Relaxed structures from a DFT study of randomly placed P atoms on Al sites in Al (Fm-3m); 5.8 per 100 lattice sites

They can include metastable forms, forms that only their symmetry keeps from distorting, and reference structures, such as a clean host or a free molecule. Many lattices were held, and may come from another functional. Learned potentials proposed many of the starting structures, and made any amorphous part.

A periodic cell (196 Al and 12 P atoms), relaxed in PBEsol with the lattice free:
208
Lattice="3.9899 -9.9276 10.0129 4.0388 -8.0351 -12.1289 14.0588 5.9916 -0.0021" pbc="T T T"
Al 8.047 -6.02 -10.154
Al 6.042 -8.037 -10.132
Al 12.06 -6.032 -10.138
Al 14.081 -4.034 -10.123
Al 18.1 -4.026 -10.115
Al 16.087 -2.021 -10.12
Al 10.064 -5.897 -8.25
Al 6.044 -10.012 -8.097
Al 10.069 -9.971 -8.076
Al 4.057 -8.004 -8.109
Al 8.064 -8.011 -8.13
Al 12.068 -8.049 -8.123
Al 6.103 -6.007 -8.125
Al 14.058 -6.012 -8.12
Al 18.091 -6.02 -8.098
Al 12.063 -4.007 -8.119
Al 16.104 -4.021 -8.092
Al 14.129 -2.025 -8.114
Al 16.111 -0.03 -8.077
P 8.187 -4.177 -7.676
P 10.052 -7.595 -6.392
Al 6.055 -11.954 -6.062
Al 10.052 -11.966 -6.117
Al 8.054 -9.964 -6.081
Al 12.073 -10.041 -6.12
Al 6.062 -7.995 -6.084
Al 14.06 -8.006 -6.103
Al 18.086 -7.981 -6.104
Al 4.066 -6.02 -6.091
Al 12.072 -5.997 -6.1
Al 16.07 -6.008 -6.101
Al 2.036 -4.023 -6.073
Al 14.089 -4.01 -6.09
Al 18.107 -4.002 -6.081
Al 8.063 -2.058 -6.098
Al 12.111 -2.023 -6.071
Al 16.104 -2.015 -6.076
Al 14.111 -0.033 -6.052
Al 8.032 -6.047 -6.019
Al 6.031 -4.013 -6.044
Al 10.106 -3.974 -6.049
P 16.113 0.01 -4.239
Al 10.017 -13.981 -4.131
Al 8.02 -11.973 -4.096
Al 12.065 -11.999 -4.107
Al 16.069 -12.009 -4.131
Al 10.03 -9.97 -4.103
Al 14.086 -9.97 -4.064
Al 18.075 -9.989 -4.119
Al 7.993 -8.035 -4.055
Al 12.055 -8.022 -4.117
Al 16.081 -7.993 -4.081
Al 20.068 -7.978 -4.078
Al 3.987 -7.947 -4.067
Al 6.041 -5.984 -4.063
Al 10.045 -6 -4.104
Al 14.067 -6.009 -4.075
Al 18.091 -5.97 -4.088
Al 16.08 -4.009 -4.067
Al 6.032 -2.03 -4.06
Al 10.062 -2.017 -4.079
Al 12.078 -0.03 -4.056
Al 4.024 -4.029 -4.043
Al 8.058 -4.014 -4.038
Al 12.087 -4.012 -4.049
Al 14.101 -1.996 -4.042
Al 8.044 -0.06 -4.029
Al 14.08 1.953 -4.035
P 5.857 -9.748 -3.937
P 18.128 -12.015 -2.446
Al 12.065 -13.995 -2.15
P 7.999 -2.07 -2.237
Al 10.017 -15.983 -2.136
Al 8.043 -13.973 -2.078
Al 16.053 -14.011 -2.088
Al 6.028 -11.956 -2.103
Al 10.036 -11.979 -2.118
Al 14.107 -12.009 -2.139
Al 8.013 -10 -2.068
Al 12.071 -10.002 -2.093
Al 16.089 -9.982 -2.073
Al 20.064 -9.993 -2.092
Al 10.035 -7.98 -2.095
Al 14.049 -7.998 -2.067
Al 18.061 -7.995 -2.069
Al 4.06 -5.988 -2.087
Al 8.02 -5.983 -2.055
Al 12.041 -5.996 -2.053
Al 16.086 -6.009 -2.054
Al 2.014 -3.998 -2.082
Al 18.064 -3.983 -2.051
Al 16.072 -2.007 -2.079
Al 14.062 -0.022 -2.053
Al 6.02 -7.966 -2.023
Al 6.035 -3.977 -2.013
Al 10.035 -3.988 -2.043
Al 14.07 -3.999 -2.041
Al 4.033 -2.023 -2.027
Al 12.048 -2.021 -2.033
Al 6.042 -0.027 -2.007
Al 10.065 -0.037 -2.039
Al 12.052 1.983 -2.029
Al 14.048 3.966 -2.012
P 16.143 0.014 -0.477
Al 16.166 -11.994 -0.21
Al 8.038 -15.946 -0.091
Al 10.11 -13.931 -0.075
Al 8.014 -11.976 -0.078
Al 13.932 -10.11 -0.099
Al 5.99 -9.976 -0.05
Al 18.059 -9.965 -0.085
Al 9.938 -9.898 -0.067
Al 12.026 -8.014 -0.062
Al 20.078 -7.963 -0.084
Al 7.993 -7.947 -0.051
Al 14.061 -6.022 -0.05
Al 18.04 -6.013 -0.076
P 11.658 -11.743 -0.045
P 15.721 -8.292 0.018
Al 3.988 -7.951 -0.016
Al 5.996 -5.959 -0.013
Al 10.035 -5.993 -0.043
Al 3.987 -4.01 0
Al 8.03 -3.971 -0.033
Al 12.06 -4.009 -0.017
Al 16.054 -3.989 -0.044
Al 2.011 -2.014 -0.02
Al 6.023 -2.001 -0.016
Al 10.057 -1.982 -0.046
Al 14.065 -1.995 -0.006
Al 4.013 0.002 -0.007
Al 8.053 -0.04 -0.036
Al 12.091 0.008 -0.026
Al 6.046 2.013 0.006
Al 10.063 1.984 -0.018
Al 14.073 1.989 0.002
Al 12.043 4.004 0.01
Al 14.046 5.978 -0.012
Al 13.612 -13.572 0.141
P 14.509 -11.76 1.732
Al 8.079 -13.953 1.927
Al 6.031 -11.961 1.95
Al 10.025 -11.962 1.946
Al 18.107 -7.952 1.942
Al 16.069 -6.007 1.93
Al 8.023 -9.967 1.964
Al 12.071 -10.023 1.959
Al 16.161 -9.921 1.959
Al 6.015 -7.96 1.979
Al 10.042 -7.976 1.983
Al 14.031 -8.008 1.955
Al 3.991 -5.961 2.001
Al 8.03 -5.964 1.977
Al 12.055 -6.017 1.961
Al 1.995 -3.993 1.993
Al 6.014 -3.954 2.02
Al 10.049 -3.978 1.981
Al 14.038 -3.998 1.978
Al 18.067 -3.983 1.967
Al 4.021 -1.973 2.01
Al 8.044 -2.008 1.986
Al 12.048 -1.986 1.982
Al 16.051 -1.965 1.97
Al 6.034 0.019 1.986
Al 10.045 0.012 1.997
Al 14.075 0.019 1.985
Al 12.06 2.007 2.018
Al 14.04 -9.981 3.94
Al 16.069 -7.974 3.942
Al 8.01 -11.959 3.964
Al 6.014 -9.955 3.983
Al 10.024 -9.964 3.973
Al 3.972 -7.986 4.003
Al 8.01 -7.963 3.978
Al 12.013 -7.982 3.979
Al 5.945 -6.009 3.994
Al 14.051 -5.991 3.954
Al 18.06 -5.967 3.971
Al 9.987 -5.888 4.01
P 7.733 -4.214 3.984
Al 3.999 -3.951 4.019
Al 12.024 -3.994 4.003
Al 16.037 -3.974 3.957
Al 10.008 -2.038 4.008
Al 14.047 -1.971 3.99
Al 12.027 0.004 4.003
Al 16.053 0.048 4.013
Al 6.007 -11.955 5.966
Al 8.019 -9.96 5.986
Al 14.04 -7.984 5.952
Al 6.015 -7.945 6.003
Al 10.016 -7.936 5.978
Al 12.039 -5.973 5.979
Al 16.047 -5.973 5.985
Al 3.995 -5.949 6.022
Al 8.025 -5.915 5.986
Al 14.037 -3.969 5.966
Al 18.05 -3.959 5.986
Al 12.053 -1.95 6.016
Al 16.033 -1.952 6.013
P 10.094 -3.699 6.112
Al 5.992 -9.961 7.992
Al 8.015 -7.966 7.997
Al 12.042 -7.982 7.982
Al 3.972 -7.945 8.01
Al 10.042 -5.952 7.959
Al 14.022 -5.974 7.984
Al 16.049 -3.954 7.977

A periodic cell (196 Al and 12 P atoms), relaxed in PBEsol with the lattice free:
208
Lattice="3.9849 -8.0096 -12.0307 -12.0614 3.9844 -8.0425 8.0307 12.0025 -3.9817" pbc="T T T"
Al -2.072 3.965 -22.052
Al -4.056 1.976 -22.046
Al -0.041 5.995 -22.035
Al -6.094 -1.977 -20.173
Al -4.063 0.049 -20.089
Al 0.009 3.994 -20.057
Al -2.068 5.91 -20.08
Al 1.999 6.007 -20.057
Al -0.043 7.998 -20.067
Al -2.064 2.087 -20.018
Al -6.062 -4.003 -18.115
Al -8.058 -1.995 -18.103
Al -4.071 -1.986 -18.106
Al -6.037 0.017 -18.117
Al -2.055 0.016 -18.076
Al -4.02 2.09 -18.074
P -1.794 4.072 -18.121
Al -3.988 5.881 -18.082
Al 0.007 6.03 -18.059
Al -2.013 7.98 -18.074
Al 1.969 8.046 -18.066
Al 0.006 1.984 -18.044
Al 4.036 1.953 -18.002
Al 2.014 3.999 -18.041
Al 6.026 3.957 -18.002
Al 3.998 6.007 -18.04
P -0.013 10.141 -17.744
P -0.112 -4.012 -16.284
Al -2.033 -5.965 -16.055
Al -4.037 -3.99 -16.084
Al -6.069 -2.002 -16.095
Al -2.045 -1.993 -16.064
Al -8.052 -0.026 -16.069
Al -4.05 -0.001 -16.079
Al -6.06 1.979 -16.065
Al -2.022 2.006 -16.089
Al -0.019 3.999 -16.076
Al -6.035 5.988 -16.068
Al -2.023 5.983 -16.063
Al -4.025 7.958 -16.056
Al 1.989 -2.026 -16.033
Al -0.006 -0.028 -16.042
Al 4.006 -0.02 -16.015
Al 2.002 1.987 -16.039
P 5.856 2.294 -15.981
Al -4.049 3.981 -16.048
Al 3.956 4.036 -16.027
Al 7.976 3.965 -16.009
Al 1.981 6.029 -16.045
Al 5.993 6.017 -16.02
Al -0.015 8.023 -16.047
Al 3.994 8.011 -16.038
Al -2.032 9.985 -16.038
Al 1.995 10.009 -16.007
Al -2.032 -3.986 -14.071
Al 1.951 -4.011 -14.056
Al -4.054 -1.993 -14.064
Al -0.012 -2.034 -14.076
Al -10.036 -0.03 -14.057
Al -6.083 -0.02 -14.068
Al -2.027 0.008 -14.067
Al 0.002 1.995 -14.052
Al -6.063 3.991 -14.056
Al -2.018 3.983 -14.068
Al -0.063 -6.02 -14.041
Al 4.021 -2.019 -14.027
Al 2.031 -0.032 -14.02
Al 5.995 -0.007 -14.015
Al -8.073 1.994 -14.024
Al -4.051 1.982 -14.048
Al 4.033 1.963 -14.042
Al 7.998 1.957 -14.027
Al 2.005 3.998 -14.046
Al 6.011 4.019 -14.009
Al 10.02 4.001 -14.025
Al -4.028 5.985 -14.039
Al -0.002 6 -14.043
Al 3.999 6.001 -14.02
Al 8.017 5.983 -14.003
Al -6.05 7.981 -14.03
Al -2.014 7.986 -14.043
Al 1.995 8.011 -14.016
Al 6.009 8.001 -14.008
Al -4.019 9.958 -14.025
Al -0.019 10.022 -14.001
Al -2.059 11.996 -14.043
Al -0.026 -4.003 -12.051
Al 3.995 -4.023 -12.121
Al 5.951 -2.035 -12.094
Al -0.003 -0.017 -12.05
Al -10.092 2.008 -12.077
Al -4.014 3.993 -12.052
Al 1.955 -6.004 -12.036
Al -2.032 -2.001 -12.038
Al 1.995 -1.992 -12.027
Al -4.029 -0.009 -12.047
Al -8.054 0.058 -11.97
Al -6.029 1.973 -12.042
Al -2.005 1.994 -12.048
Al 1.998 1.995 -12.033
Al 5.934 1.995 -12.032
Al 8.011 3.943 -12.01
Al -8.042 3.95 -12.016
Al -0.017 3.998 -12.037
Al 3.982 3.989 -12.026
Al -6.042 5.993 -12.026
Al -2.008 5.986 -12.031
Al 1.994 5.991 -12.015
Al 6.023 5.986 -11.986
Al 10.049 5.984 -12.004
Al -4.035 7.981 -12.025
Al -0.011 8 -12.014
Al 4.006 7.989 -11.995
Al 8.026 7.996 -11.994
Al -6.073 9.993 -12.03
Al -2.023 10.001 -12.008
Al 1.996 9.993 -11.99
Al -4.047 11.98 -11.992
Al -0.009 12.015 -12.026
Al -2.061 13.991 -12.023
P 3.801 0.019 -11.862
P 7.529 0.008 -11.836
Al 1.998 -4.007 -10.05
Al -10.135 3.985 -10.078
Al -4.031 -2.002 -10.021
Al -0.006 -1.997 -10.012
Al 3.998 -2.036 -10.027
Al -6.037 0.001 -10.027
Al -2.015 0 -10.036
Al 1.978 -0.005 -9.997
Al 5.894 -0.016 -9.967
Al -4.037 1.999 -10.028
Al -0.003 1.987 -10.019
Al 3.999 2.008 -9.995
P -8.317 2.071 -9.979
Al -6.04 3.972 -10.043
Al -2.003 3.996 -10.025
Al 1.988 3.981 -9.997
Al 6.046 3.953 -10.016
Al 4.009 5.943 -10.012
Al -8.027 5.958 -10.037
Al -4.027 5.982 -10.019
Al 0.002 5.995 -9.994
Al 8.047 5.974 -10
Al -6.034 7.996 -10.015
Al -2.006 7.991 -9.998
Al 1.998 7.992 -9.99
Al 6.019 7.976 -9.989
Al -4.016 9.992 -10.006
Al 0.009 10.005 -9.994
Al 4.012 9.982 -9.982
Al -1.994 12.002 -10.016
Al 1.996 12.008 -10.004
Al 0.001 14.011 -10.035
Al -6.053 2.008 -8.053
Al -8.055 3.998 -8.069
Al -2.026 -2.013 -8
Al 2.004 -2.015 -8.012
Al -4.025 -0.009 -8.021
Al -0.036 -0.008 -8.011
Al 3.959 -0.003 -7.963
Al -2.012 2.005 -8.007
Al 1.995 1.998 -7.971
Al -4.015 4.01 -8.031
Al -0.01 3.985 -7.993
Al 4.015 4.007 -7.98
Al -6.034 6.004 -8.032
Al -2.011 5.997 -8.001
Al 2.007 5.98 -7.956
Al 6.046 5.971 -8.012
Al 4 7.902 -8.031
Al -4.036 8.017 -8.017
Al 0.016 7.984 -7.983
Al 8.007 7.986 -7.989
Al -1.975 9.998 -7.994
Al 2.049 10.009 -7.97
Al 5.987 9.991 -7.997
Al 0.018 12.011 -7.991
Al 3.992 12.031 -8.009
P 1.79 -0.04 -6.18
Al -6.046 4.016 -6.059
P 4.202 5.957 -6.063
P 4.133 9.566 -6.134
Al -0.02 -2.021 -6.009
Al -2.027 0.005 -6.006
Al -4.038 2.003 -6.042
Al -0.026 2.008 -5.953
Al 4.019 1.997 -5.976
Al -2.016 4.008 -5.992
Al 2.015 3.991 -5.969
Al -4.023 6.011 -6.015
Al 0.015 5.954 -5.959
Al 6.044 7.912 -5.97
Al -1.987 7.988 -6.01
Al 7.975 9.962 -5.982
Al 5.869 11.869 -5.987
Al 2.041 7.97 -5.946
Al 2.008 1.875 -4.07
Al -0.063 -0.004 -3.994
Al -2.071 2.049 -3.986
Al 3.999 4.021 -3.979
Al 2.036 5.989 -3.983
Al 3.974 8.036 -3.972
Al 6.008 10.009 -3.971
Al 0.045 3.928 -3.878
P 2.127 3.641 -2.209
P -0.377 1.627 -1.956
Al 0.004 -0.007 -0.01

A periodic cell (196 Al and 12 P atoms), relaxed in PBEsol with the lattice free:
208
Lattice="-0.0129 7.9736 11.9958 -0.0207 -11.9545 7.9933 16.1888 0.011 -0.025" pbc="T T T"
Al 4.025 -0.007 0.008
Al 8.101 0.007 -0.009
Al 16.186 0.009 -0.011
P 12.384 -1.974 1.719
Al 4.017 -2.002 2
Al 8.12 -1.998 1.981
Al 16.18 -1.996 1.964
Al 2.017 0.001 1.999
Al 6.095 -0.003 1.991
Al 10.133 0.021 1.989
Al 14.153 0.011 1.982
Al 12.13 -3.972 3.941
Al 14.128 -1.986 3.934
Al 1.996 -5.974 4.013
Al 6.042 -5.974 4.041
Al 10.087 -5.975 4.001
Al 14.154 -5.964 3.983
Al 0.008 -3.969 4.025
Al 4.023 -3.98 4.008
Al 8.084 -3.992 4.012
Al 1.997 -1.988 4.011
Al 6.071 -1.992 3.994
Al 10.126 -1.989 3.962
Al 0.003 -0.011 4.004
Al 4.064 -0.008 3.971
Al 8.098 0.004 3.992
Al 12.136 -0.016 3.958
Al 2.083 1.957 3.99
Al 6.081 1.987 3.975
Al 10.116 2.025 3.964
Al 14.163 1.996 3.976
Al 12.13 -1.994 5.949
P 15.919 -1.97 5.861
Al 2.018 -7.986 6.025
Al 5.998 -7.96 6.021
Al 10.096 -7.966 6.005
Al 14.144 -7.962 5.985
Al -0.015 -5.972 6.01
Al 8.073 -6.001 6.036
Al 12.11 -5.957 5.966
Al 3.982 -5.913 6.023
Al 1.996 -3.951 6.029
Al 6.085 -3.971 5.981
Al 10.102 -3.972 6.004
Al 14.148 -3.99 5.983
Al 4.005 -2.012 6.002
Al 8.095 -1.988 5.986
Al 2.011 0 5.992
Al 6.044 -0.017 5.999
Al 10.11 0.012 5.974
Al 14.142 0.008 5.983
Al 4.048 1.999 5.984
Al 8.078 1.996 5.993
Al 12.127 1.983 5.954
Al 16.167 1.998 5.95
Al 2.048 3.993 6.011
Al 10.116 3.985 5.981
P 7.756 -8.152 7.934
Al 14.101 -5.965 7.945
P 4.321 -3.99 7.907
Al 0.038 -0.045 7.949
Al 2.014 -9.964 8
Al 5.999 -10.005 7.991
Al 14.135 -9.957 7.98
Al 10.083 -9.896 8.009
Al 12.117 -7.981 8.003
Al 0.012 -7.93 8.024
P 4.119 -7.671 7.979
Al 2.002 -5.959 8.031
Al 10.073 -6.023 8.024
Al 6.093 -5.939 8.015
Al 0.011 -3.965 7.987
Al 8.108 -3.985 7.999
Al 12.101 -3.978 7.983
Al 2.027 -1.983 7.998
Al 6.076 -1.992 7.996
Al 10.114 -1.954 7.987
Al 14.148 -2.001 7.954
Al 4.031 -0.009 7.988
Al 8.072 0.004 7.985
Al 12.136 -0.001 7.962
Al 2.019 1.988 7.984
Al 6.058 1.988 7.988
Al 10.126 1.975 7.993
Al 14.164 1.996 7.96
Al -0.007 3.976 7.967
Al 4.042 3.977 7.995
Al 8.082 3.982 7.985
Al 12.155 3.968 7.967
P 0.07 5.926 9.811
P 15.833 -5.779 9.85
Al 14.219 0.012 9.928
Al 12.105 -9.964 9.974
Al 4.032 -9.913 9.955
Al 8.116 -9.914 9.951
Al 16.152 -9.938 9.99
Al 2.002 -7.956 9.977
Al 6.053 -7.964 9.969
Al 14.177 -7.934 9.993
Al 8.086 -5.982 9.974
Al 3.994 -5.941 9.98
Al 12.12 -5.931 9.982
Al 2.02 -3.979 9.977
Al 6.045 -3.967 10.003
Al 10.102 -3.911 9.998
Al 14.091 -3.896 9.967
Al 0.008 -1.971 9.97
Al 3.988 -1.994 9.951
Al 8.048 -1.97 9.991
Al 12.091 -1.88 9.99
Al 6.005 0.004 9.999
P 9.757 0.086 10.027
Al 12.114 1.908 9.994
Al 0.007 1.98 9.969
Al 4.015 1.996 9.992
Al 8.021 2.01 9.991
Al 10.108 3.948 9.982
Al 2.005 3.985 9.98
Al 6.043 3.993 9.997
Al 14.149 3.954 9.969
Al 4.015 5.967 9.997
Al 8.099 5.962 10.008
Al 12.151 5.959 9.962
P 10.149 -7.684 10.146
P 2.029 0.165 10.055
P 12.453 -0.048 11.886
Al 14.226 5.963 11.903
P 0.333 -8.106 12.046
Al 8.086 -7.974 11.963
Al 12.129 -7.969 11.954
Al 4.051 -7.949 11.965
Al 1.965 -5.989 11.963
Al 6.059 -5.959 11.969
Al 14.153 -5.967 11.952
Al 10.103 -5.909 12.019
Al 0.002 -4.014 11.951
Al 4.017 -3.971 11.985
Al 8.09 -3.95 11.977
Al 12.137 -3.947 11.976
Al 2.003 -1.995 11.992
Al 6.032 -1.979 12.001
Al 14.196 -2.005 11.97
Al 10.132 -1.859 11.957
Al 0.02 -0.012 11.985
Al 3.999 -0.014 11.989
Al 8.015 0.013 12.03
Al 10.133 1.896 11.964
Al 2.003 1.997 12.001
Al 6.027 1.991 12.005
Al 14.18 2.002 11.975
Al 8.095 3.946 11.99
Al 12.122 3.946 11.974
Al -0.011 3.974 11.972
Al 4.02 3.98 12
Al 1.985 5.96 11.98
Al 6.057 5.97 11.996
Al 10.144 5.957 12.002
Al 12.115 7.978 11.969
Al 14.141 -7.949 13.937
Al 16.152 -5.983 13.924
Al 6.051 -7.962 13.962
Al 4.009 -5.972 13.963
Al 8.066 -5.97 13.973
Al 12.11 -5.964 13.964
Al 1.999 -3.992 13.993
Al 6.043 -3.978 13.995
Al 14.132 -3.966 13.972
Al 10.092 -3.932 13.988
Al -0.021 -2.012 13.991
Al 4.012 -1.992 14.016
Al 8.051 -1.985 14.011
Al 12.112 -1.946 13.952
Al 1.992 -0.004 14.006
Al 6.016 0.007 14.028
Al 10.08 0.017 13.999
Al 14.166 0.012 13.967
Al -0.02 2.006 14.004
Al 4.017 1.991 14.019
Al 8.062 2.011 14.008
Al 12.112 1.977 13.968
Al 1.997 3.981 14.007
Al 6.052 3.986 14.001
Al 10.111 3.975 13.979
Al 14.151 3.987 13.985
Al 2.003 -5.979 15.968
Al 6.033 -5.982 15.99
Al 10.104 -5.977 15.979
Al 14.142 -5.972 15.972
Al 4.013 -3.974 16.011
Al 8.067 -3.996 15.997
Al 12.115 -3.969 15.96
Al 16.152 -3.994 15.952
Al 1.979 -2.013 16.003
Al 6.035 -1.987 16.026
Al 10.083 -1.989 15.992
Al 14.143 -1.981 15.958
Al -0.02 -0.005 16.009
Al 3.988 0.008 16.027
Al 8.053 0.014 16.014
Al 12.11 0.01 15.972
Al 1.958 -4.015 17.994
Al 6.04 -3.996 17.989
Al 10.094 -3.985 17.993
Al 14.148 -3.991 17.969
Al 4 -1.993 18.022
Al 8.068 -1.993 17.986
Al 12.123 -1.999 17.963
Al 16.151 -1.988 17.985
